Relaxed surfaces of CuGeCdO4 (Imma)

Miller indices refer to the conventional cell with roughly a = 5.9 Å, b = 5.9 Å, c = 9.2 Å. A slab's termination, or an adsorbate's site, needn't be the most stable one. Unless it was free, the lattice is the bulk crystal's, which may come from another functional.

A (001) slab (4 Cd, 4 Cu, 4 Ge and 16 O atoms, net moment 4 μB), relaxed in r2SCAN:
28
Lattice="5.7935 0 0 0 5.7886 0 0 0 23.9281" pbc="T T F"
O 1.55 1.487 7.002
O 1.55 4.301 7.002
Ge 1.546 0 7.752
Cd 1.547 2.894 8.538
O 0.027 0 9.061
O 3.074 0 9.062
Cu 4.446 1.435 9.513
Cu 4.446 4.354 9.513
O 3.169 2.894 10.03
O 5.72 2.894 10.03
Cd 1.552 0 10.661
O 1.547 1.659 11.958
O 4.444 1.659 11.971
Ge 0.099 2.894 11.964
Ge 2.996 2.894 11.964
O 1.547 4.129 11.958
O 4.444 4.129 11.971
Cd 4.449 0 13.267
O 0.272 2.894 13.898
O 2.823 2.894 13.898
Cu 1.549 1.435 14.416
Cu 1.549 4.354 14.416
O 0.177 0 14.866
O 2.923 0 14.867
Cd 4.444 2.894 15.39
Ge 4.443 0 16.176
O 4.447 1.487 16.926
O 4.447 4.301 16.926

A (001) slab with OH added as an adsorbate (4 Cd, 4 Cu, 4 Ge, 1 H and 17 O atoms, net moment 3 μB), relaxed in r2SCAN with the first 17 atoms held:
30
Lattice="0 5.7886 0 -5.7935 0 0 0 0 23.9281" pbc="T T F"
O -4.244 1.487 5.752
O -4.244 4.301 5.752
Ge -4.247 0 6.502
Cd -4.246 2.894 7.288
O -5.767 0 7.811
O -2.72 0 7.812
Cu -1.348 1.435 8.263
Cu -1.348 4.354 8.263
O -2.625 2.894 8.78
O -0.074 2.894 8.78
Cd -4.241 0 9.411
O -4.246 1.659 10.708
O -1.349 1.659 10.721
Ge -5.694 2.894 10.714
Ge -2.798 2.894 10.714
O -4.246 4.129 10.708
O -1.349 4.129 10.721
Cd -1.203 0.023 12.098
O -5.522 2.913 12.697
O -2.959 2.868 12.654
Cu -4.199 4.251 13.014
Cu -4.269 1.372 13.082
O -2.986 5.645 13.323
O -5.36 5.557 13.408
Cd -1.324 3.12 14.343
O -1.137 1.12 15.009
Ge -2.532 0.135 15.162
H -4.767 0.731 15.65
O -3.905 1.175 15.58
O -2.369 4.324 15.707

A (001) slab with OH added as an adsorbate (4 Cd, 4 Cu, 4 Ge, 1 H and 17 O atoms, net moment 3 μB), relaxed in r2SCAN with the first 17 atoms held:
30
Lattice="0 5.7886 0 -5.7935 0 0 0 0 23.9281" pbc="T T F"
O -4.244 1.487 5.752
O -4.244 4.301 5.752
Ge -4.247 0 6.502
Cd -4.246 2.894 7.288
O -5.767 0 7.811
O -2.72 0 7.812
Cu -1.348 1.435 8.263
Cu -1.348 4.354 8.263
O -2.625 2.894 8.78
O -0.074 2.894 8.78
Cd -4.241 0 9.411
O -4.246 1.659 10.708
O -1.349 1.659 10.721
Ge -5.694 2.894 10.714
Ge -2.798 2.894 10.714
O -4.246 4.129 10.708
O -1.349 4.129 10.721
Cd -1.273 0.013 12.079
O -2.834 2.796 12.584
O -5.691 2.94 12.614
Cu -4.257 1.943 13.26
O -5.29 0.466 13.713
O -2.262 5.492 14.053
Cd -1.413 3.147 14.344
Cu -4.203 4.808 14.501
Ge -0.836 0.249 15.043
O -3.632 3.062 14.997
O -0.036 4.558 15.524
O -1.016 1.68 15.897
H -4.016 2.821 15.851

A (001) slab with OH added as an adsorbate (4 Cd, 4 Cu, 4 Ge, 1 H and 17 O atoms, net moment 3 μB), relaxed in r2SCAN with the first 17 atoms held:
30
Lattice="0 5.7886 0 -5.7935 0 0 0 0 23.9281" pbc="T T F"
O -4.244 1.487 5.752
O -4.244 4.301 5.752
Ge -4.247 0 6.502
Cd -4.246 2.894 7.288
O -5.767 0 7.811
O -2.72 0 7.812
Cu -1.348 1.435 8.263
Cu -1.348 4.354 8.263
O -2.625 2.894 8.78
O -0.074 2.894 8.78
Cd -4.241 0 9.411
O -4.246 1.659 10.708
O -1.349 1.659 10.721
Ge -5.694 2.894 10.714
Ge -2.798 2.894 10.714
O -4.246 4.129 10.708
O -1.349 4.129 10.721
Cd -1.465 0.04 12.11
O -5.534 2.858 12.655
O -2.977 2.895 12.682
Cu -4.287 4.237 13.012
Cu -4.199 1.352 13.103
O -3.109 5.522 13.406
O -5.474 5.645 13.36
Cd -1.414 3.161 14.278
O -1.605 1.136 14.85
Ge -0.243 0.144 15.147
O -4.677 1.148 15.694
O -0.388 4.326 15.701
H -4.999 1.926 16.17

A (001) slab (4 Cd, 4 Cu, 4 Ge and 16 O atoms, net moment 4 μB), relaxed in HSE06+D4 with the first 17 atoms held:
28
Lattice="0 5.7886 0 -5.7935 0 0 0 0 23.9281" pbc="T T F"
O -4.244 1.487 5.752
O -4.244 4.301 5.752
Ge -4.247 0 6.502
Cd -4.246 2.894 7.288
O -5.767 0 7.811
O -2.72 0 7.812
Cu -1.348 1.435 8.263
Cu -1.348 4.354 8.263
O -2.625 2.894 8.78
O -0.074 2.894 8.78
Cd -4.241 0 9.411
O -4.246 1.659 10.708
O -1.349 1.659 10.721
Ge -5.694 2.894 10.714
Ge -2.798 2.894 10.714
O -4.246 4.129 10.708
O -1.349 4.129 10.721
Cd -1.347 0 11.979
O -5.519 2.894 12.626
O -2.973 2.894 12.626
Cu -4.246 1.433 13.122
Cu -4.246 4.355 13.122
O -5.62 0 13.558
O -2.869 0 13.557
Cd -1.349 2.894 14.092
Ge -1.349 0 14.859
O -1.347 1.482 15.605
O -1.347 4.307 15.605

A (001) slab with OH added as an adsorbate (4 Cd, 4 Cu, 4 Ge, 1 H and 17 O atoms, net moment 3 μB), relaxed in HSE06+D4 with the first 17 atoms held:
30
Lattice="0 5.7886 0 -5.7935 0 0 0 0 23.9281" pbc="T T F"
O -4.244 1.487 5.752
O -4.244 4.301 5.752
Ge -4.247 0 6.502
Cd -4.246 2.894 7.288
O -5.767 0 7.811
O -2.72 0 7.812
Cu -1.348 1.435 8.263
Cu -1.348 4.354 8.263
O -2.625 2.894 8.78
O -0.074 2.894 8.78
Cd -4.241 0 9.411
O -4.246 1.659 10.708
O -1.349 1.659 10.721
Ge -5.694 2.894 10.714
Ge -2.798 2.894 10.714
O -4.246 4.129 10.708
O -1.349 4.129 10.721
Cd -1.22 0.019 12.07
O -2.967 2.877 12.636
O -5.519 2.924 12.677
Cu -4.271 1.369 13.045
Cu -4.202 4.253 12.974
O -5.36 5.544 13.33
O -2.998 5.632 13.272
Cd -1.328 3.101 14.321
O -1.158 1.109 14.953
Ge -2.544 0.128 15.102
O -3.93 1.162 15.492
H -4.788 0.724 15.589
O -2.393 4.321 15.644
